Relaxed structures from a DFT study of the reaction OH* + aniline → NHPh* + H2O (surface group's replacement) on hydroxylated β-Ga2O3(010), with 5.8 terminal OH and 5.8 bridging OH per nm²

They can include metastable forms and reference structures, such as a clean host or a free molecule. Learned potentials proposed many of the starting structures, and made any amorphous part.

A slab (C6Ga48H37NO87), relaxed in r2SCAN+rVV10 with the first 64 atoms held:
179
Lattice="11.595 0 0 -2.9132 11.8541 0 0 0 30" pbc="T T F"
H 0.086 2.013 6
H 5.876 2.017 6.003
H 3.481 5.823 6.08
H 9.279 5.826 6.08
H 0.776 6.104 6.14
H 6.575 6.106 6.142
H 3.143 9.469 6.338
H 8.938 9.467 6.337
O 2.661 6.245 6.365
O 8.458 6.245 6.366
O -0.102 5.953 6.536
O 5.697 5.956 6.537
O 2.764 10.25 6.752
O 8.56 10.249 6.75
O -0.211 1.915 6.909
O 5.583 1.913 6.912
H -0.789 7.461 7.335
H 5.008 7.463 7.335
H 4.661 0.448 7.402
H 10.461 0.448 7.402
H -1.98 11.414 7.382
H 3.818 11.414 7.382
H 4.384 3.201 7.571
H 10.173 3.206 7.567
Ga 0.117 4.928 8.009
Ga 5.914 4.929 8.009
Ga 2.827 6.977 7.999
Ga 8.624 6.977 8
O 1.466 0.061 8.066
O 7.263 0.061 8.067
O -1.32 7.886 8.054
O 4.477 7.888 8.054
O 1.3 11.826 8.139
O 7.098 11.827 8.137
O 1.547 3.789 8.156
O 7.344 3.789 8.156
O 4.306 3.982 8.152
O 10.102 3.982 8.155
O 1.374 8.075 8.207
O 7.172 8.075 8.207
Ga 1.709 9.922 8.244
Ga 7.506 9.922 8.243
Ga 1.116 1.959 8.26
Ga 6.912 1.959 8.261
Ga 2.921 4.041 9.534
Ga 8.717 4.042 9.535
Ga 4.236 1.048 9.645
Ga 10.034 1.049 9.644
O 2.686 2.036 9.598
O 8.483 2.036 9.598
O 0.06 5.902 9.586
O 5.857 5.903 9.587
O 2.857 5.961 9.554
O 8.654 5.961 9.555
Ga -0.029 7.827 9.558
Ga 5.768 7.827 9.558
O 0.17 9.835 9.603
O 5.967 9.835 9.604
Ga -1.381 10.825 9.586
Ga 4.416 10.825 9.586
O 2.834 9.941 9.747
O 8.632 9.941 9.747
O 0.026 1.931 9.768
O 5.823 1.93 9.769
O 9.946 3.982 11.049
O -1.29 7.881 11.04
O 1.544 3.852 11.131
O 7.336 3.852 11.127
O 4.149 3.986 11.053
Ga -0.035 4.835 11.063
Ga 5.76 4.848 11.079
Ga 2.903 7.004 11.068
Ga 8.696 7.007 11.069
O 4.512 7.877 11.055
O 1.332 8.013 11.14
O 7.128 8.01 11.142
O 4.279 0.045 11.188
O 10.072 0.045 11.186
Ga 1.332 1.87 11.218
Ga 7.125 1.871 11.218
Ga 1.551 9.991 11.216
Ga 7.346 9.987 11.213
O -1.4 11.813 11.157
O 4.391 11.815 11.154
O 2.779 2.062 12.646
O 8.572 2.063 12.646
Ga 2.984 4.046 12.57
Ga 8.769 4.049 12.556
O 0.058 5.903 12.565
O 5.844 5.897 12.591
O 2.827 5.969 12.591
O 8.611 5.967 12.588
Ga -0.122 7.82 12.561
Ga 5.676 7.812 12.594
O 5.893 9.789 12.641
Ga 4.352 1.063 12.731
Ga 10.153 1.072 12.724
O 0.174 1.931 12.736
O 5.959 1.944 12.742
O 0.092 9.796 12.652
O 2.71 9.924 12.75
O 8.508 9.93 12.746
Ga -1.478 10.81 12.711
Ga 4.324 10.8 12.701
O 4.278 4.015 14.025
O 10.075 4.024 14.001
O -1.41 7.817 14.018
Ga 0.077 4.868 14.061
Ga 5.876 4.881 14.117
Ga 2.82 6.984 14.123
Ga 8.584 6.958 14.133
O 4.405 7.845 14.081
O 10.086 0.045 14.245
Ga 1.431 1.892 14.248
Ga 7.209 1.89 14.234
O 1.627 3.892 14.16
O 7.441 3.914 14.154
O 1.244 7.945 14.182
O 7.036 7.942 14.193
Ga 1.451 9.979 14.243
Ga 7.241 9.971 14.229
O 4.386 11.824 14.227
O 4.275 0.046 14.255
O -1.434 11.829 14.257
Ga 3.222 3.986 15.55
Ga 8.983 3.998 15.509
Ga -0.309 7.875 15.518
O 0.038 1.98 15.63
O 2.819 2.153 15.604
O 8.597 2.169 15.608
O 0.136 5.918 15.636
O 5.83 5.925 15.63
Ga 5.524 7.862 15.61
O 0.034 9.708 15.575
O 5.852 9.741 15.557
O 5.901 1.962 15.709
O 2.714 5.91 15.667
O 8.633 5.894 15.678
O 8.55 9.883 15.73
Ga 4.264 1.047 15.838
Ga 10.023 1.035 15.809
O 2.74 9.914 15.754
Ga -1.406 10.821 15.812
Ga 4.39 10.812 15.792
H 1.75 5.931 15.887
H 0.011 2.738 16.237
H -0.391 5.419 16.325
H 5.359 5.433 16.353
H 9.162 6.391 16.363
H 6.441 1.623 16.459
H 2.205 10.349 16.469
H 8.018 10.295 16.45
O 10.32 4.085 16.859
O 4.322 4.165 17.02
O -1.316 7.508 17.027
O 7.379 0.116 17.187
H 3.749 7.355 17.202
O 10.291 0.023 17.279
N 4.674 7.756 17.298
O 1.469 11.804 17.264
H -1.67 8.291 17.46
O -1.28 11.514 17.462
H 0.579 11.693 17.646
H 0.795 0.055 17.738
H 3.92 4.665 17.736
H 6.522 11.692 17.698
H 10.019 4.107 17.771
H 3.983 11.623 17.95
H 6.869 8.882 18.229
C 4.727 8.716 18.288
H 2.6 8.802 18.627
C 5.962 9.244 18.703
C 3.569 9.185 18.935
C 6.033 10.189 19.713
C 3.648 10.13 19.95
H 7.003 10.571 20.013
C 4.879 10.645 20.347
H 2.737 10.473 20.425
H 4.939 11.381 21.137

A slab (C6Ga48H37NO87), relaxed in r2SCAN+rVV10 with the first 64 atoms held:
179
Lattice="11.595 0 0 -2.9132 11.8541 0 0 0 30" pbc="T T F"
H 0.086 2.013 6
H 5.876 2.017 6.003
H 3.481 5.823 6.08
H 9.279 5.826 6.08
H 0.776 6.104 6.14
H 6.575 6.106 6.142
H 3.143 9.469 6.338
H 8.938 9.467 6.337
O 2.661 6.245 6.366
O 8.458 6.245 6.366
O -0.102 5.953 6.536
O 5.697 5.956 6.538
O 8.56 10.249 6.75
O 2.764 10.25 6.752
O -0.211 1.915 6.909
O 5.583 1.913 6.912
H -0.789 7.461 7.334
H 5.008 7.463 7.335
H 4.661 0.448 7.402
H 10.461 0.448 7.402
H -1.98 11.414 7.382
H 3.818 11.414 7.382
H 4.384 3.201 7.571
H 10.173 3.206 7.567
Ga 0.117 4.928 8.009
Ga 5.914 4.929 8.009
Ga 2.827 6.977 7.999
Ga 8.624 6.977 8
O 1.466 0.061 8.066
O 7.262 0.062 8.067
O -1.32 7.886 8.054
O 4.476 7.888 8.054
O 1.3 11.826 8.138
O 7.098 11.827 8.137
O 1.547 3.789 8.156
O 7.344 3.789 8.156
O 4.306 3.982 8.152
O 10.102 3.982 8.155
O 1.374 8.075 8.206
O 7.172 8.075 8.206
Ga 1.709 9.922 8.244
Ga 7.506 9.922 8.244
Ga 1.116 1.959 8.26
Ga 6.912 1.959 8.261
Ga 2.921 4.041 9.534
Ga 8.717 4.042 9.535
Ga 4.236 1.048 9.644
Ga 10.034 1.049 9.644
O 2.686 2.036 9.598
O 8.483 2.036 9.598
O 0.06 5.902 9.586
O 5.857 5.903 9.587
O 2.857 5.961 9.554
O 8.654 5.961 9.554
Ga -0.03 7.827 9.558
Ga 5.768 7.827 9.558
O 0.17 9.834 9.603
O 5.967 9.835 9.604
Ga -1.381 10.825 9.586
Ga 4.416 10.825 9.586
O 2.834 9.941 9.747
O 8.632 9.941 9.747
O 0.026 1.931 9.768
O 5.823 1.93 9.769
O 4.15 3.982 11.049
O 9.949 3.981 11.046
O -1.293 7.88 11.04
O 1.543 3.849 11.137
O 7.34 3.85 11.128
Ga -0.033 4.839 11.069
Ga 5.762 4.842 11.071
Ga 2.898 7.001 11.075
Ga 8.695 7.002 11.074
O 4.507 7.877 11.051
O 1.328 8.011 11.136
O 7.128 8.011 11.145
O 4.278 0.046 11.185
O 10.075 0.044 11.187
Ga 1.329 1.871 11.222
Ga 7.131 1.872 11.215
Ga 1.547 9.989 11.208
Ga 7.35 9.987 11.216
O -1.403 11.813 11.158
O 4.395 11.816 11.151
O 8.579 2.057 12.644
Ga 2.989 4.045 12.57
Ga 8.785 4.044 12.559
O 0.053 5.901 12.57
O 5.845 5.898 12.577
O 2.825 5.967 12.602
O 8.613 5.963 12.595
Ga -0.128 7.817 12.564
Ga 5.669 7.812 12.586
O 0.088 9.802 12.645
O 5.892 9.79 12.65
Ga 4.352 1.069 12.721
Ga 10.157 1.063 12.73
O 5.965 1.939 12.741
O 2.775 2.06 12.653
O 2.709 9.926 12.736
Ga -1.482 10.816 12.716
Ga 4.321 10.8 12.693
O 0.179 1.921 12.75
O 8.503 9.937 12.753
O 4.29 3.982 14.006
O 10.096 4.007 13.998
O -1.417 7.846 14.019
O 7.449 3.901 14.146
Ga 0.089 4.891 14.089
Ga 5.88 4.864 14.085
Ga 2.807 6.98 14.139
Ga 8.594 6.957 14.141
O 4.401 7.851 14.066
O 4.275 0.035 14.236
Ga 7.215 1.897 14.231
O 1.643 3.91 14.183
O 1.24 7.949 14.153
O 7.038 7.94 14.197
Ga 1.434 9.962 14.215
Ga 7.232 9.959 14.238
O 4.381 11.826 14.223
O 10.078 0.033 14.252
Ga 1.435 1.898 14.263
O -1.427 11.828 14.271
Ga 3.215 4.014 15.542
Ga 9.004 3.992 15.506
Ga -0.298 7.849 15.526
O 2.832 2.167 15.622
O 8.597 2.159 15.607
O 5.883 5.883 15.615
O 0.1 5.953 15.609
Ga 5.521 7.831 15.584
O 0.044 9.695 15.583
O 5.83 9.715 15.593
O 5.904 1.95 15.745
O 0.053 1.958 15.661
O 2.842 5.921 15.671
O 8.649 5.885 15.679
O 2.743 9.891 15.709
O 8.533 9.892 15.744
Ga 4.255 1.026 15.805
Ga 10.028 1.031 15.811
Ga -1.404 10.797 15.812
Ga 4.38 10.805 15.771
H -0.017 2.744 16.234
H 5.366 5.348 16.286
H -0.35 5.465 16.338
H 6.458 1.504 16.436
H 3.336 6.401 16.393
H 9.184 6.387 16.36
H 2.205 10.268 16.444
H 8.001 10.304 16.464
O 10.324 4.035 16.863
O 4.331 4.279 17.009
O -1.347 7.528 17.026
O 7.311 0.097 17.188
N 4.605 7.52 17.243
O 10.212 0.008 17.292
H 4.797 3.48 17.275
O 1.467 11.843 17.277
H -1.724 8.316 17.428
O -1.271 11.487 17.468
H 0.568 11.718 17.637
H 0.835 0.089 17.734
H 5.083 6.748 17.699
H 6.417 11.719 17.673
H 10.025 4.009 17.775
H 3.78 11.655 17.871
H 2.265 8.428 18.08
C 4.398 8.538 18.218
C 3.101 8.917 18.568
H 6.484 8.88 18.589
C 5.472 9.159 18.867
C 2.882 9.892 19.536
C 5.254 10.121 19.843
H 1.867 10.178 19.785
C 3.957 10.495 20.179
H 6.101 10.587 20.334
H 3.785 11.251 20.936

A slab (C6Ga48H37NO87), relaxed in r2SCAN+rVV10 with the first 64 atoms held:
179
Lattice="11.595 0 0 -2.9132 11.8541 0 0 0 30" pbc="T T F"
H 0.086 2.013 6
H 5.876 2.017 6.003
H 3.481 5.823 6.08
H 9.279 5.826 6.08
H 0.776 6.104 6.14
H 6.575 6.106 6.142
H 3.143 9.469 6.338
H 8.938 9.467 6.337
O 2.661 6.245 6.365
O 8.458 6.245 6.366
O -0.102 5.953 6.536
O 5.697 5.956 6.537
O 2.764 10.25 6.752
O 8.56 10.249 6.75
O -0.211 1.915 6.909
O 5.583 1.913 6.912
H -0.789 7.461 7.335
H 5.008 7.463 7.335
H 4.661 0.448 7.402
H 10.461 0.448 7.402
H -1.98 11.414 7.382
H 3.818 11.414 7.382
H 4.384 3.201 7.571
H 10.173 3.206 7.567
Ga 0.117 4.928 8.009
Ga 5.914 4.929 8.009
Ga 2.827 6.977 7.999
Ga 8.624 6.977 8
O 1.466 0.061 8.066
O 7.263 0.061 8.067
O -1.32 7.886 8.054
O 4.477 7.888 8.054
O 1.3 11.826 8.139
O 7.098 11.827 8.137
O 1.547 3.789 8.156
O 7.344 3.789 8.156
O 4.306 3.982 8.152
O 10.102 3.982 8.155
O 1.374 8.075 8.207
O 7.172 8.075 8.207
Ga 1.709 9.922 8.244
Ga 7.506 9.922 8.243
Ga 1.116 1.959 8.26
Ga 6.912 1.959 8.261
Ga 2.921 4.041 9.534
Ga 8.717 4.042 9.535
Ga 4.236 1.048 9.645
Ga 10.034 1.049 9.644
O 2.686 2.036 9.598
O 8.483 2.036 9.598
O 0.06 5.902 9.586
O 5.857 5.903 9.587
O 2.857 5.961 9.554
O 8.654 5.961 9.555
Ga -0.029 7.827 9.558
Ga 5.768 7.827 9.558
O 0.17 9.835 9.603
O 5.967 9.835 9.604
Ga -1.381 10.825 9.586
Ga 4.416 10.825 9.586
O 2.834 9.941 9.747
O 8.632 9.941 9.747
O 0.026 1.931 9.768
O 5.823 1.93 9.769
O 4.15 3.976 11.045
O 9.948 3.98 11.048
O -1.294 7.878 11.04
O 4.504 7.882 11.043
O 1.542 3.847 11.132
O 7.338 3.848 11.132
Ga -0.035 4.838 11.069
Ga 5.761 4.836 11.065
Ga 2.897 7.004 11.071
Ga 8.693 7.002 11.074
O 1.33 8.014 11.14
O 7.127 8.014 11.14
O 4.276 0.047 11.189
O 10.074 0.048 11.187
Ga 1.331 1.867 11.219
Ga 7.128 1.868 11.221
Ga 1.551 9.992 11.215
Ga 7.346 9.992 11.212
O -1.401 11.813 11.157
O 4.395 11.813 11.158
Ga 2.984 4.038 12.559
Ga 8.782 4.042 12.562
O 0.052 5.902 12.569
O 5.842 5.905 12.562
O 2.818 5.957 12.588
O 8.609 5.96 12.593
Ga -0.128 7.819 12.565
Ga 5.667 7.821 12.572
O 5.887 9.799 12.644
Ga 4.355 1.063 12.734
Ga 10.153 1.068 12.73
O 0.175 1.926 12.741
O 5.971 1.924 12.743
O 2.777 2.057 12.658
O 8.575 2.061 12.656
O 0.091 9.798 12.65
O 2.708 9.94 12.75
O 8.506 9.94 12.746
Ga -1.477 10.813 12.714
Ga 4.321 10.815 12.717
O 4.291 4.001 13.995
O 10.09 4.012 14.002
O -1.417 7.839 14.02
O 4.378 7.846 14.039
Ga 0.084 4.892 14.088
Ga 5.88 4.884 14.071
Ga 2.796 6.947 14.133
Ga 8.592 6.954 14.14
O 10.068 0.039 14.25
O 1.639 3.909 14.168
O 7.439 3.908 14.165
O 1.247 7.942 14.166
O 7.038 7.941 14.169
Ga 1.446 9.957 14.236
Ga 7.244 9.965 14.229
O 4.267 0.031 14.255
Ga 1.411 1.896 14.258
Ga 7.209 1.896 14.26
O -1.434 11.828 14.265
O 4.359 11.831 14.265
Ga 3.216 3.991 15.515
Ga 9.008 3.995 15.517
Ga -0.301 7.847 15.53
Ga 5.503 7.856 15.541
O 0.021 1.972 15.639
O 5.818 1.972 15.641
O 2.784 2.166 15.635
O 8.581 2.167 15.635
O 5.901 5.938 15.59
O 0.108 5.95 15.613
O 0.041 9.691 15.584
O 5.847 9.714 15.557
O 2.857 5.882 15.677
O 8.651 5.89 15.685
O 8.541 9.888 15.74
Ga 4.211 1.026 15.821
Ga 10.008 1.024 15.82
O 2.742 9.895 15.755
Ga -1.405 10.799 15.81
Ga 4.401 10.806 15.816
H -0.034 2.749 16.225
H 5.774 2.739 16.24
H 5.454 5.419 16.306
H -0.346 5.463 16.341
H 3.419 6.384 16.352
H 9.199 6.395 16.358
H 2.208 10.341 16.46
H 8.007 10.306 16.458
O 10.329 4.048 16.872
O 4.544 4.051 16.864
O -1.358 7.515 17.023
N 4.401 7.63 17.102
H 3.674 8.334 17.188
O 1.526 11.833 17.275
O 7.332 11.847 17.282
H -1.759 8.294 17.421
O -1.233 11.534 17.441
O 4.573 11.56 17.436
H 0.855 0.084 17.735
H 6.659 0.1 17.737
H 6.902 6.812 17.693
H 0.653 11.681 17.679
H 6.462 11.688 17.689
H 10.027 3.999 17.782
H 4.265 4.129 17.781
C 4.9 7.275 18.364
C 6.219 6.835 18.538
H 3.046 7.672 19.376
C 4.066 7.318 19.49
C 6.674 6.433 19.788
H 7.703 6.107 19.895
C 4.532 6.926 20.736
C 5.837 6.471 20.895
H 3.867 6.977 21.59
H 6.197 6.165 21.869
